Relaxed point defects in Rb3Y3S2Se4 (Cmcm)

Each is one defect in a periodic cell, named by the atoms that it adds and removes. Nearby atoms may have rearranged, and its site needn't be the most stable one. Unless it was free, the lattice is the bulk crystal's, which may come from another functional.

One interstitial Y atom (Rb18S12Se24Y19, charge +2, atomic moments summing to 0.6 μB), relaxed in r2SCAN:
73
Lattice="6.2501 -10.8179 0 6.2501 10.8179 0 0 0 15.7227" pbc="T T T"
Y 8.228 7.223 -0.001
Y 8.19 -7.227 0.078
Y 6.199 -3.647 0.051
Y 10.375 -3.64 0.081
Y 4.137 0.023 0.055
Y 6.143 3.575 0.079
S 6.133 -8.466 1.431
S 6.215 -1.208 1.369
Se 10.232 -1.137 1.462
Se 8.29 2.292 1.464
Se 4.061 -4.826 1.622
Se 1.997 -1.21 1.625
Se 8.354 -4.886 1.77
Se 4.059 2.506 1.766
S 6.011 5.898 1.804
Rb 6.125 -6.203 3.928
Rb 8.191 -2.314 3.929
Rb 4.648 -2.1 3.928
Rb 6.236 1.095 3.929
Rb 1.823 1.242 3.928
Rb 10.424 1.24 3.928
Rb 8.222 4.203 3.924
Rb 8.25 7.206 3.935
Rb 5.624 8.674 3.925
Y 4.304 4.913 3.95
S 6 5.892 6.038
Se 8.354 -4.889 6.091
Se 4.058 2.507 6.093
Se 4.063 -4.823 6.241
Se 2.001 -1.211 6.237
S 6.134 -8.464 6.427
Se 10.238 -1.137 6.396
Se 8.292 2.296 6.393
S 6.217 -1.206 6.491
Y 8.191 -7.229 7.784
Y 6.206 -3.647 7.808
Y 10.377 -3.639 7.778
Y 4.139 0.03 7.804
Y 6.146 3.577 7.78
Y 12.405 -0.001 7.891
Y 10.403 3.573 7.893
Y 8.249 7.234 7.877
Y 8.175 -0.022 8.004
S 6.192 -6.001 9.247
S 6.168 8.352 9.212
S 6.091 1.25 9.283
Se 4.08 4.789 9.337
Se 8.271 -2.517 9.429
Se 4.083 -2.417 9.373
Se 2.036 1.192 9.392
Se 8.208 4.82 9.359
Se 10.344 1.193 9.52
Rb 6.234 -8.292 11.793
Rb 8.182 -4.952 11.792
Rb 4.176 -4.897 11.795
Rb 1.89 -1.266 11.796
Rb 10.451 -1.342 11.792
Rb 6.163 -1.116 11.795
Rb 4.153 2.385 11.792
Rb 8.106 2.399 11.791
Rb 6.123 6.088 11.792
Se 10.342 1.192 14.061
Se 8.266 -2.519 14.151
Se 4.074 -2.424 14.217
Se 2.034 1.192 14.194
Se 4.078 4.788 14.244
Se 8.207 4.818 14.221
S 6.19 -6.002 14.337
S 6.088 1.247 14.296
S 6.164 8.352 14.367
Y 8.171 -0.024 15.575
Y 12.401 -0.004 15.691
Y 10.4 3.572 15.69

S in place of one Rb atom (Rb17S13Se24Y18, charge +1), relaxed in r2SCAN:
72
Lattice="6.2501 -10.8179 0 6.2501 10.8179 0 0 0 15.7227" pbc="T T T"
Y 8.218 -7.337 0.027
Y 4.212 -7.241 0.003
Y 6.154 -3.604 0.032
Y 4.23 -0.015 0.004
Y 6.238 3.586 0.007
Y 8.306 7.188 0.018
S 6.216 -8.488 1.385
S 6.237 -1.229 1.429
S 6.252 6.001 1.439
Se 4.135 -4.841 1.563
Se 2.104 -1.196 1.566
Se 10.413 -1.194 1.58
Se 4.136 2.385 1.574
Se 8.319 2.382 1.571
Se 8.128 -4.938 1.985
S 6.9 -5.151 3.935
Rb 4.319 -2.452 3.929
Rb 8.239 -2.123 3.927
Rb 6.207 1.07 3.928
Rb 1.886 1.392 3.93
Rb 10.583 1.434 3.928
Rb 4.392 4.775 3.927
Rb 8.328 4.833 3.928
Rb 6.289 8.325 3.927
Se 8.122 -4.943 5.872
Se 4.136 -4.845 6.295
Se 2.101 -1.201 6.291
Se 10.414 -1.197 6.28
Se 4.139 2.385 6.286
Se 8.317 2.383 6.285
S 6.236 -1.227 6.429
S 6.252 6.002 6.416
S 6.213 -8.48 6.472
Y 8.22 -7.346 7.835
Y 6.148 -3.599 7.83
Y 8.307 7.186 7.843
Y 4.207 -7.244 7.859
Y 0.003 0.006 7.864
Y 4.226 -0.019 7.854
Y 8.255 -0.008 7.867
Y 6.24 3.589 7.852
Y 4.369 7.298 7.883
S 6.275 -5.991 9.229
Se 8.347 -2.51 9.333
S 6.233 1.211 9.31
Se 4.055 4.84 9.303
S 6.269 8.414 9.324
Se 8.32 4.784 9.448
Se 4.154 -2.428 9.456
Se 2.103 1.177 9.466
Se 10.38 1.157 9.46
Rb 6.222 -8.301 11.79
Rb 4.269 -4.91 11.79
Rb 8.209 -4.888 11.79
Rb 1.989 -1.282 11.793
Rb 10.462 -1.308 11.792
Rb 6.299 -1.125 11.792
Rb 8.224 2.331 11.792
Rb 4.267 2.414 11.793
Rb 6.189 6.056 11.79
Se 4.157 -2.43 14.131
Se 2.1 1.18 14.123
Se 10.38 1.161 14.123
Se 8.321 4.785 14.138
Se 8.346 -2.51 14.247
S 6.274 -5.99 14.346
S 6.237 1.209 14.271
Se 4.057 4.844 14.28
S 6.269 8.408 14.257
Y 6.249 -10.816 15.715
Y 8.257 -0.01 15.715
Y 4.366 7.301 15.702

S in place of one Rb atom (Rb17S13Se24Y18, charge -1), loosely relaxed in r2SCAN:
72
Lattice="6.2501 -10.8179 0 6.2501 10.8179 0 0 0 15.7227" pbc="T T T"
S 6.273 -8.445 1.342
S 6.258 -1.2 1.403
S 6.267 6.001 1.413
Se 4.168 -4.797 1.516
Se 8.352 -4.791 1.519
Se 2.119 -1.212 1.52
Se 4.213 2.441 1.495
Se 8.362 2.425 1.54
Se 10.415 -1.174 1.557
Rb 2.131 1.287 3.681
Rb 4.316 -2.408 3.899
Rb 8.199 -2.389 3.903
Rb 6.28 1.109 3.903
Rb 10.599 1.409 3.908
Rb 4.163 4.889 3.908
Rb 8.372 4.869 3.928
Rb 6.248 8.333 3.929
S 5.827 -7.118 5.887
S 6.688 -9.027 6.185
Se 4.158 2.424 6.234
Se 8.353 -4.692 6.301
Se 4.086 -4.648 6.326
Se 2.079 -1.194 6.288
Se 10.381 -1.191 6.301
Se 8.312 2.427 6.295
S 6.233 -1.18 6.417
S 6.234 6.014 6.42
Y 8.116 -7.196 7.666
Y 4.191 0.032 7.846
Y 8.252 0.015 7.844
Y 6.177 3.621 7.831
Y 6.227 -3.562 7.856
Y 10.34 3.713 7.904
Y 4.181 7.192 7.857
Y 8.247 7.224 7.886
Y 6.223 10.658 7.989
S 6.211 -5.992 9.295
S 6.229 1.237 9.284
Se 2.066 1.215 9.425
Se 10.413 1.248 9.398
Se 4.07 4.776 9.384
S 6.218 8.368 9.379
Se 4.135 -2.367 9.459
Se 8.326 -2.374 9.458
Se 8.261 4.843 9.472
Rb 4.257 2.358 11.747
Rb 6.264 -8.28 11.765
Rb 8.223 -4.862 11.757
Rb 4.263 -4.842 11.772
Rb 1.985 -1.245 11.791
Rb 10.502 -1.236 11.793
Rb 6.243 -1.061 11.777
Rb 8.225 2.341 11.769
Rb 6.193 6.102 11.793
Se 4.169 -2.398 14.102
Se 8.354 -2.395 14.112
Se 2.121 1.203 14.101
Se 10.403 1.204 14.099
Se 4.161 4.807 14.107
Se 8.364 4.8 14.085
S 6.259 -5.98 14.239
S 6.272 1.229 14.246
S 6.255 8.427 14.248
Y 4.26 -7.199 15.707
Y 8.27 -7.19 15.694
Y 6.261 -3.609 15.706
Y 0.01 0.012 15.677
Y 4.25 0.007 15.672
Y 8.288 0.01 15.698
Y 6.282 3.631 15.677
Y 4.228 7.215 15.707
Y 8.295 7.198 15.686

S in place of one Rb atom (Rb17S13Se24Y18, charge -3), relaxed in r2SCAN:
72
Lattice="6.2501 -10.8179 0 6.2501 10.8179 0 0 0 15.7227" pbc="T T T"
Y 8.256 -7.229 0.025
S 6.234 -8.514 1.255
S 6.234 -1.245 1.405
S 6.228 5.988 1.384
Se 4.123 -4.864 1.531
Se 8.35 -4.781 1.47
Se 2.088 -1.277 1.516
Se 10.393 -1.204 1.512
Se 4.174 2.368 1.545
Se 8.366 2.409 1.537
Rb 4.767 -7.491 3.935
Rb 8.231 -2.363 3.915
Rb 6.374 1.048 3.934
Rb 1.925 1.077 3.9
Rb 4.189 4.912 3.946
Rb 4.309 -2.481 3.972
Rb 8.029 4.919 3.971
Rb 6.134 8.433 3.986
S 7.667 -6.857 4.616
Se 4.278 2.306 6.23
Se 4.093 -4.856 6.332
Se 2.068 -1.272 6.332
Se 8.317 2.418 6.319
Se 8.397 -4.393 6.432
S 6.215 -1.207 6.444
Se 10.373 -1.183 6.374
S 6.218 6.021 6.477
S 5.913 -8.707 6.616
Y 8.079 -7.157 7.154
Y 6.235 -3.606 7.899
Y 4.181 0.013 7.874
Y 8.249 -0.008 7.884
Y 6.183 3.589 7.875
Y 8.258 7.167 7.904
Y 12.455 -0.062 7.981
Y 10.424 3.545 7.956
Y 4.208 7.244 7.987
S 6.244 -6.014 9.218
S 6.213 1.203 9.342
Se 2.086 1.229 9.37
Se 4.075 4.755 9.375
S 6.275 8.384 9.437
Se 4.121 -2.411 9.485
Se 8.284 4.774 9.52
Se 8.28 -2.355 9.576
Se 10.309 1.141 9.596
Rb 6.284 -8.302 11.706
Rb 4.276 -4.894 11.741
Rb 8.207 -4.923 11.711
Rb 4.218 2.342 11.715
Rb 10.501 -1.313 11.81
Rb 1.984 -1.235 11.765
Rb 6.191 -1.069 11.795
Rb 8.152 2.315 11.794
Rb 6.18 6.066 11.766
Se 4.142 -2.446 14.117
Se 8.306 -2.421 14.099
Se 2.112 1.17 14.105
Se 10.373 1.156 14.075
Se 4.137 4.759 14.111
Se 8.332 4.767 14.089
S 6.247 -6.012 14.232
S 6.253 8.385 14.226
S 6.232 1.192 14.272
Y 4.235 -7.256 15.65
Y 6.244 -3.652 15.708
Y 4.212 -0.027 15.703
Y 8.271 -0.02 15.707
Y 6.241 3.58 15.708
Y 4.195 7.199 15.676
Y 8.264 7.16 15.679
Y 6.237 10.78 15.663

S in place of one Rb atom (Rb17S13Se24Y18, charge -2, atomic moments summing to 0.7 μB), relaxed in r2SCAN:
72
Lattice="6.2501 -10.8179 0 6.2501 10.8179 0 0 0 15.7227" pbc="T T T"
S 6.251 -8.487 1.278
S 6.236 -1.245 1.405
S 6.221 5.989 1.391
Se 4.125 -4.863 1.543
Se 8.346 -4.8 1.49
Se 10.39 -1.196 1.512
Se 8.368 2.413 1.546
Se 2.09 -1.233 1.553
Se 4.153 2.383 1.553
Rb 4.734 -7.495 3.925
Rb 4.301 -2.469 3.947
Rb 8.241 -2.325 3.883
Rb 6.344 1.049 3.916
Rb 1.865 1.267 3.937
Rb 4.199 4.869 3.914
Rb 8.026 4.934 3.94
Rb 6.147 8.438 3.952
S 7.577 -6.558 4.934
Se 4.234 2.315 6.243
Se 4.098 -4.873 6.315
Se 8.394 -4.471 6.35
Se 2.069 -1.261 6.308
Se 8.33 2.397 6.293
S 6.215 -1.228 6.433
Se 10.379 -1.215 6.36
S 6.217 5.996 6.458
S 6.007 -8.709 6.591
Y 8.13 -7.194 7.459
Y 6.197 -3.613 7.872
Y 4.184 -0.007 7.856
Y 8.256 -0.033 7.861
Y 10.426 3.523 7.924
Y 6.205 3.564 7.857
Y 8.263 7.157 7.871
Y 4.238 7.218 7.951
Y 6.214 10.728 7.96
S 6.24 -6.023 9.226
S 6.22 1.183 9.311
Se 2.087 1.213 9.383
Se 4.067 4.734 9.363
S 6.269 8.35 9.402
Se 4.119 -2.43 9.459
Se 8.285 -2.415 9.503
Se 10.326 1.128 9.549
Se 8.295 4.759 9.48
Rb 6.266 -8.317 11.73
Rb 8.209 -4.919 11.73
Rb 4.238 2.327 11.732
Rb 4.261 -4.895 11.755
Rb 1.979 -1.255 11.773
Rb 10.49 -1.324 11.801
Rb 6.207 -1.092 11.785
Rb 8.167 2.311 11.79
Rb 6.196 6.054 11.77
Se 4.139 -2.44 14.121
Se 8.305 -2.426 14.099
Se 2.11 1.167 14.101
Se 10.38 1.159 14.078
Se 4.146 4.767 14.102
Se 8.329 4.779 14.098
S 6.242 -6.007 14.223
S 6.254 8.391 14.232
S 6.231 1.195 14.268
Y 4.23 -7.247 15.65
Y 8.258 -7.221 15.706
Y 6.24 -3.65 15.712
Y 4.214 -0.023 15.708
Y 8.268 -0.015 15.705
Y 6.244 3.58 15.707
Y 4.195 7.204 15.681
Y 8.263 7.181 15.699
Y 6.239 10.785 15.675

S in place of one Y atom (Rb18S13Se24Y17, charge +1), loosely relaxed in r2SCAN:
72
Lattice="6.2501 -10.8179 0 6.2501 10.8179 0 0 0 15.7227" pbc="T T T"
Y 4.264 -7.221 0.029
Y 8.218 -7.225 0.036
Y 4.226 -0.001 0.002
Y 8.283 0.003 0.001
Y 4.19 7.202 0.029
Y 8.307 7.189 0.02
S 6.238 -8.488 1.396
S 6.245 -1.209 1.423
S 6.247 5.994 1.392
Se 1.922 -1.133 1.458
Se 10.557 -1.131 1.47
Se 4.144 -4.772 1.591
Se 8.347 -4.777 1.587
Se 4.142 2.409 1.55
Se 8.346 2.413 1.553
Rb 6.242 -6.129 3.942
Rb 4.226 -2.305 3.935
Rb 8.251 -2.311 3.938
Rb 6.242 1.108 3.935
Rb 1.952 1.267 3.923
Rb 10.525 1.266 3.923
Rb 4.27 4.852 3.941
Rb 8.216 4.856 3.94
Rb 6.239 8.285 3.945
Se 4.143 -4.797 6.266
Se 8.336 -4.8 6.266
Se 2.079 -1.196 6.272
Se 10.4 -1.192 6.275
Se 4.14 2.405 6.275
Se 8.337 2.404 6.269
S 6.237 -8.43 6.419
S 6.237 -1.213 6.41
S 6.238 5.992 6.42
Y 4.213 -7.214 7.849
Y 6.24 -3.603 7.849
Y 8.26 -7.214 7.852
Y 4.216 -0.002 7.854
Y 8.261 0.001 7.854
Y 12.491 0.002 7.855
Y 6.242 3.6 7.851
Y 4.213 7.206 7.85
Y 8.263 7.205 7.852
S 6.237 -5.995 9.28
S 6.237 1.218 9.303
S 6.239 8.423 9.295
Se 4.14 -2.414 9.431
Se 8.34 -2.411 9.432
Se 2.084 1.193 9.443
Se 10.397 1.192 9.442
Se 4.143 4.79 9.441
Se 8.336 4.793 9.444
Rb 6.238 6.114 11.74
Rb 6.24 -8.287 11.766
Rb 4.273 -4.862 11.765
Rb 8.212 -4.86 11.767
Rb 1.975 -1.265 11.75
Rb 10.512 -1.258 11.753
Rb 6.245 -1.11 11.763
Rb 4.216 2.312 11.788
Rb 8.265 2.314 11.787
Se 4.138 -2.406 14.148
Se 4.129 4.803 14.139
Se 8.353 4.805 14.13
Se 8.359 -2.406 14.151
S 6.247 -5.985 14.292
Se 1.882 1.063 14.261
Se 10.604 1.08 14.261
S 6.242 1.198 14.275
S 6.257 8.755 14.459
S 6.27 10.701 15.643
Y 6.246 -3.6 15.706
Y 6.244 3.599 15.706

S in place of one Y atom (Rb18S13Se24Y17, charge -1), relaxed in r2SCAN:
72
Lattice="6.2501 -10.8179 0 6.2501 10.8179 0 0 0 15.7227" pbc="T T T"
Y 6.265 -3.578 0.011
Y 6.253 3.582 -0.001
Y 4.277 7.249 0.018
Y 8.252 7.246 0.026
Y 4.2 -0.073 0.115
Y 8.319 -0.059 0.104
Y 4.305 -7.121 0.169
Y 8.2 -7.127 0.163
S 6.261 -1.207 1.47
S 6.257 5.954 1.469
S 6.253 -8.169 1.604
Se 4.172 -4.724 1.621
Se 8.354 -4.728 1.616
Se 2.2 -1.261 1.604
Se 10.319 -1.254 1.589
Se 4.151 2.403 1.593
Se 8.351 2.408 1.602
Rb 1.929 1.209 3.838
Rb 10.575 1.211 3.841
Rb 6.253 8.35 3.836
Rb 6.251 1.091 3.934
Rb 4.261 4.872 3.926
Rb 8.253 4.88 3.93
Rb 6.261 -6.022 3.989
Rb 4.3 -2.335 3.965
Rb 8.224 -2.332 3.955
Se 4.153 -4.793 6.323
Se 8.358 -4.792 6.323
Se 2.096 -1.204 6.299
Se 10.409 -1.202 6.299
Se 4.141 2.395 6.279
Se 8.363 2.396 6.278
S 6.252 -8.441 6.433
S 6.252 5.992 6.433
S 6.255 -1.218 6.461
Y 6.253 3.595 7.844
Y 4.237 -7.224 7.856
Y 8.268 -7.225 7.857
Y 6.254 -3.601 7.898
Y 4.221 -0.008 7.871
Y 8.284 -0.006 7.873
Y 4.24 7.21 7.877
Y 8.268 7.209 7.877
Y 6.252 10.804 7.86
S 6.254 -5.992 9.303
S 6.251 1.216 9.3
S 6.255 8.413 9.315
Se 4.147 4.771 9.432
Se 8.359 4.773 9.43
Se 4.146 -2.41 9.467
Se 8.363 -2.409 9.467
Se 2.093 1.183 9.451
Se 10.41 1.186 9.453
Rb 6.25 -8.226 11.732
Rb 4.248 -4.866 11.84
Rb 8.257 -4.863 11.837
Rb 1.931 -1.278 11.844
Rb 10.586 -1.272 11.84
Rb 6.257 -1.094 11.822
Rb 4.262 2.307 11.796
Rb 8.221 2.317 11.786
Rb 6.252 5.934 11.788
Se 4.162 -2.386 14.138
Se 8.364 -2.382 14.133
Se 1.954 1.319 14.141
Se 10.514 1.365 14.131
S 6.278 8.053 14.135
Se 4.096 4.716 14.181
Se 8.406 4.717 14.183
S 6.228 -10.681 14.318
S 6.257 -5.94 14.313
S 6.249 1.176 14.313

S in place of one Y atom (Rb18S13Se24Y17, charge -3), loosely relaxed in r2SCAN:
72
Lattice="6.2501 -10.8179 0 6.2501 10.8179 0 0 0 15.7227" pbc="T T T"
Y 8.222 -7.25 0.016
Y 4.276 -7.24 0.019
Y 6.252 -3.556 0.021
Y 4.156 0.056 0.038
Y 8.36 0.058 0.037
Y 4.297 7.373 0.012
Y 8.198 7.404 0.023
S 6.26 -1.182 1.411
Se 4.131 -4.739 1.544
Se 8.365 -4.746 1.547
S 6.255 6.036 1.461
S 6.249 -8.146 1.572
Se 4.18 2.487 1.623
Se 8.325 2.487 1.626
Se 2.385 -1.206 1.802
Se 10.127 -1.208 1.805
Rb 1.934 1.296 3.806
Rb 10.568 1.294 3.809
Rb 6.255 8.435 3.785
Rb 6.251 -5.989 3.887
Rb 4.415 -2.389 3.945
Rb 8.096 -2.393 3.946
Rb 6.253 1.065 3.856
Rb 4.252 4.944 3.869
Rb 8.256 4.944 3.872
Se 4.168 -4.787 6.328
Se 8.343 -4.788 6.327
Se 2.111 -1.182 6.294
Se 10.401 -1.182 6.295
Se 4.146 2.413 6.262
Se 8.364 2.413 6.266
S 6.253 -8.434 6.425
S 6.255 6.024 6.419
S 6.256 -1.206 6.495
Y 6.254 3.607 7.805
Y 4.254 -7.222 7.852
Y 8.256 -7.223 7.851
Y 6.257 -3.597 7.922
Y 0.005 -0.004 7.866
Y 4.22 0.018 7.873
Y 8.294 0.016 7.877
Y 4.238 7.239 7.863
Y 8.274 7.238 7.863
S 6.256 -6 9.315
S 6.256 1.247 9.28
S 6.258 8.422 9.312
Se 2.096 1.21 9.443
Se 10.416 1.209 9.448
Se 4.128 4.782 9.373
Se 8.379 4.783 9.375
Se 4.148 -2.388 9.47
Se 8.37 -2.389 9.474
Rb 6.247 5.746 11.648
Rb 6.256 -8.326 11.946
Rb 4.234 -4.851 11.871
Rb 8.267 -4.854 11.868
Rb 1.972 -1.163 11.895
Rb 10.575 -1.167 11.928
Rb 6.259 -1.021 11.875
Rb 4.308 2.389 11.861
Rb 8.202 2.393 11.863
S 6.301 7.804 13.736
Se 4.152 -2.357 14.125
Se 8.358 -2.362 14.122
Se 2.224 1.298 14.108
Se 10.284 1.314 14.109
Se 4.13 4.838 14.184
Se 8.37 4.845 14.189
S 6.252 -5.934 14.256
S 6.255 1.266 14.319
S 6.176 9.243 15.226
Y 6.255 3.66 15.702

S in place of one Y atom (Rb18S13Se24Y17, charge -2, atomic moments summing to 0.6 μB), loosely relaxed in r2SCAN:
72
Lattice="6.2501 -10.8179 0 6.2501 10.8179 0 0 0 15.7227" pbc="T T T"
Y 4.286 -7.262 0.013
Y 8.217 -7.265 0.01
Y 6.255 -3.569 0.009
Y 4.265 7.278 0.061
Y 8.242 7.283 0.062
S 6.255 -1.179 1.399
S 6.254 5.976 1.481
S 6.253 -8.16 1.569
Se 4.142 -4.758 1.565
Se 8.365 -4.759 1.566
Se 4.174 2.453 1.603
Se 8.331 2.453 1.605
Se 2.305 -1.222 1.732
Se 10.203 -1.22 1.731
Rb 1.934 1.298 3.825
Rb 10.571 1.299 3.827
Rb 6.254 -6 3.909
Rb 4.368 -2.36 3.946
Rb 8.142 -2.36 3.945
Rb 6.254 1.082 3.871
Rb 4.248 4.897 3.897
Rb 8.26 4.899 3.899
Rb 6.254 8.369 3.853
Se 4.162 -4.775 6.315
Se 8.348 -4.774 6.314
Se 2.103 -1.174 6.279
Se 10.405 -1.173 6.278
Se 4.147 2.418 6.266
Se 8.362 2.417 6.265
S 6.253 -8.415 6.419
S 6.254 6.029 6.418
S 6.256 -1.2 6.467
Y 6.256 3.615 7.815
Y 6.254 -10.799 7.858
Y 4.246 -7.207 7.851
Y 8.261 -7.206 7.851
Y 6.255 -3.589 7.906
Y 4.221 0.021 7.864
Y 8.289 0.022 7.866
Y 4.236 7.247 7.859
Y 8.274 7.245 7.86
S 6.254 -5.989 9.307
S 6.255 1.244 9.274
S 6.256 8.444 9.307
Se 2.1 1.221 9.432
Se 10.411 1.221 9.435
Se 4.144 4.805 9.389
Se 8.364 4.805 9.392
Se 4.149 -2.386 9.459
Se 8.361 -2.385 9.459
Rb 6.252 5.916 11.688
Rb 4.249 -4.862 11.847
Rb 8.257 -4.862 11.847
Rb 2.004 -1.157 11.843
Rb 10.513 -1.157 11.848
Rb 4.31 2.403 11.829
Rb 8.202 2.401 11.831
Rb 6.255 -8.333 11.921
Rb 6.254 -1.049 11.851
S 6.262 8.029 13.87
Se 4.137 -2.388 14.136
Se 8.373 -2.387 14.135
Se 2.223 1.282 14.099
Se 10.29 1.284 14.103
Se 4.15 4.847 14.178
Se 8.356 4.847 14.177
S 6.253 -5.945 14.261
S 6.255 1.25 14.289
S 6.237 9.267 15.543
Y 4.175 0.062 15.701
Y 8.332 0.064 15.7
Y 6.254 3.633 15.703

Se in place of one Rb atom (Rb17S12Se25Y18, charge +1), loosely relaxed in r2SCAN:
72
Lattice="6.2501 -10.8179 0 6.2501 10.8179 0 0 0 15.7227" pbc="T T T"
Y 0.018 0.01 0
Y 4.235 0.039 0.03
Y 8.29 0.006 0.008
Y 2.063 3.543 0.022
Y 4.361 7.233 0.008
S 6.263 -8.433 1.421
S 6.309 6.002 1.377
S 6.252 -1.215 1.451
Se 4.132 -4.79 1.58
Se 2.102 -1.185 1.571
Se 10.433 -1.19 1.563
Se 8.382 2.411 1.569
Se 4.187 2.458 1.6
Se 8.551 -4.895 1.891
Rb 6.037 -6.213 3.926
Rb 4.234 -2.328 3.927
Rb 8.26 -2.223 3.924
Rb 6.24 1.181 3.925
Rb 10.543 1.236 3.926
Rb 2.006 1.304 3.926
Se 3.166 4.812 3.932
Rb 8.029 4.839 3.926
Rb 6.171 8.149 3.926
Se 8.557 -4.896 5.96
Se 4.133 -4.791 6.274
Se 2.1 -1.186 6.284
Se 10.428 -1.191 6.288
Se 8.38 2.41 6.285
Se 4.189 2.462 6.251
S 6.261 -8.434 6.431
S 6.253 -1.218 6.402
S 6.305 5.997 6.473
Y 4.234 0.039 7.823
Y 8.289 0.006 7.847
Y 2.06 3.536 7.833
Y 4.368 7.238 7.849
Y 4.24 -7.216 7.861
Y 6.118 -3.539 7.867
Y 0.014 0.009 7.853
Y 6.286 3.624 7.86
Y 8.276 7.218 7.864
S 6.322 -5.945 9.195
Se 8.357 -2.504 9.31
S 6.265 1.214 9.281
S 6.278 8.451 9.326
Se 2.121 1.205 9.438
Se 4.137 4.823 9.391
Se 4.17 -2.374 9.452
Se 10.415 1.187 9.451
Se 8.389 4.806 9.461
Rb 6.263 -8.267 11.789
Rb 4.328 -4.867 11.79
Rb 8.248 -4.872 11.789
Rb 10.475 -1.295 11.788
Rb 1.999 -1.236 11.792
Rb 6.339 -1.09 11.79
Rb 8.243 2.348 11.79
Rb 4.302 2.374 11.788
Rb 6.257 6.104 11.787
Se 4.179 -2.377 14.129
Se 2.123 1.21 14.139
Se 10.416 1.187 14.128
Se 8.387 4.808 14.119
Se 4.142 4.822 14.179
Se 8.357 -2.501 14.265
S 6.266 1.216 14.297
S 6.274 8.448 14.255
S 6.322 -5.945 14.381
Y 4.242 -7.215 15.715
Y 6.127 -3.543 15.718
Y 6.284 3.624 15.721
Y 8.28 7.222 15.712

Se in place of one Rb atom (Rb17S12Se25Y18, charge -1), relaxed in r2SCAN:
72
Lattice="6.2501 -10.8179 0 6.2501 10.8179 0 0 0 15.7227" pbc="T T T"
Y 6.274 -3.586 0.014
Y 4.212 0.001 0.011
Y 6.221 3.593 0.009
Y 8.219 -7.184 0.102
S 6.258 -1.199 1.439
S 6.258 5.986 1.427
S 6.49 -8.784 1.512
Se 8.428 -4.714 1.535
Se 4.085 -4.511 1.628
Se 2.104 -1.205 1.577
Se 10.403 -1.201 1.564
Se 4.159 2.412 1.602
Se 8.309 2.382 1.555
Se 5.525 -6.682 2.25
Rb 6.269 1.097 3.95
Rb 10.577 1.357 3.948
Rb 8.405 4.834 3.923
Rb 6.266 8.303 3.926
Rb 8.197 -2.417 3.95
Rb 4.311 -2.314 4.019
Rb 1.995 1.341 4.049
Rb 4.187 4.873 3.951
Se 4.165 -4.79 6.335
Se 8.351 -4.801 6.334
Se 2.1 -1.189 6.32
Se 10.409 -1.189 6.297
Se 4.18 2.415 6.327
Se 8.354 2.412 6.312
S 6.266 5.992 6.435
S 6.258 -8.448 6.509
S 6.264 -1.203 6.462
Y 6.251 -10.808 7.894
Y 4.251 -7.2 7.863
Y 8.264 -7.203 7.872
Y 6.258 -3.615 7.871
Y 4.237 0.003 7.896
Y 8.288 0.003 7.883
Y 6.266 3.618 7.882
Y 4.228 7.205 7.868
Y 8.292 7.203 7.879
S 6.257 -5.989 9.333
S 6.262 1.222 9.32
S 6.256 8.422 9.324
Se 4.165 -2.405 9.472
Se 8.355 -2.407 9.464
Se 2.114 1.197 9.474
Se 10.4 1.202 9.476
Se 4.162 4.797 9.465
Se 8.355 4.797 9.473
Rb 6.263 -8.295 11.811
Rb 4.273 -4.866 11.807
Rb 8.23 -4.877 11.805
Rb 2 -1.252 11.789
Rb 10.519 -1.261 11.778
Rb 6.253 -1.079 11.798
Rb 4.271 2.339 11.811
Rb 8.226 2.336 11.802
Rb 6.238 6.096 11.786
Se 4.162 -2.404 14.132
Se 8.348 -2.406 14.118
Se 2.099 1.206 14.149
Se 10.408 1.189 14.139
Se 8.333 4.799 14.143
Se 4.125 4.774 14.156
S 6.26 8.395 14.215
S 6.236 -6.005 14.307
S 6.24 1.211 14.281
Y 6.249 10.714 15.647
Y 4.178 -7.223 15.714
Y 8.265 -0.012 15.721
Y 4.238 7.202 15.712
Y 8.245 7.216 15.688

Se in place of one Rb atom (Rb17S12Se25Y18, charge -3), loosely relaxed in r2SCAN:
72
Lattice="6.2501 -10.8179 0 6.2501 10.8179 0 0 0 15.7227" pbc="T T T"
Y 8.259 -7.193 0.027
S 6.248 -8.484 1.24
Se 8.359 -4.737 1.446
S 6.24 -1.216 1.402
S 6.247 6.001 1.405
Se 4.143 -4.818 1.496
Se 2.101 -1.248 1.519
Se 4.183 2.401 1.531
Se 8.353 2.426 1.537
Se 10.412 -1.155 1.551
Rb 8.207 -2.375 3.899
Rb 2.056 1.115 3.887
Rb 6.314 1.082 3.925
Rb 10.794 1.811 3.938
Rb 4.085 4.902 3.942
Rb 4.346 -2.523 3.968
Rb 8.299 4.885 3.962
Rb 6.192 8.335 3.968
Se 7.273 -6.79 4.484
Se 4.231 2.353 6.234
Se 2.066 -1.251 6.327
Se 10.394 -1.154 6.324
Se 8.297 2.424 6.318
Se 4.097 -4.81 6.387
Se 8.406 -4.393 6.415
S 6.216 -1.18 6.437
S 6.24 6.021 6.447
S 5.928 -8.696 6.714
Y 8.035 -7.115 7.173
Y 6.233 -3.579 7.897
Y 4.174 0.027 7.878
Y 8.255 0.005 7.887
Y 6.174 3.624 7.872
Y 8.264 7.184 7.909
Y 10.416 3.582 7.955
Y 4.228 7.249 7.961
Y 6.217 10.752 8.014
S 6.251 -5.987 9.229
S 6.213 1.228 9.326
Se 2.095 1.244 9.393
Se 4.067 4.779 9.37
S 6.267 8.384 9.449
Se 4.128 -2.385 9.501
Se 8.273 4.788 9.528
Se 8.302 -2.346 9.556
Se 10.291 1.156 9.604
Rb 6.277 -8.282 11.715
Rb 8.221 -4.893 11.723
Rb 4.234 2.375 11.722
Rb 4.271 -4.875 11.752
Rb 10.508 -1.287 11.816
Rb 1.984 -1.214 11.777
Rb 6.215 -1.042 11.792
Rb 8.154 2.337 11.805
Rb 6.18 6.081 11.78
Se 4.148 -2.408 14.102
Se 8.33 -2.385 14.104
Se 2.126 1.205 14.105
Se 10.377 1.184 14.087
Se 4.149 4.793 14.12
Se 8.336 4.788 14.095
S 6.255 -5.986 14.229
S 6.258 8.412 14.232
S 6.242 1.22 14.274
Y 4.252 -7.218 15.676
Y 6.249 -3.62 15.694
Y 0.006 -0.003 15.658
Y 4.22 -0.002 15.697
Y 8.275 0.007 15.705
Y 6.246 3.615 15.704
Y 4.218 7.226 15.69
Y 8.278 7.184 15.681
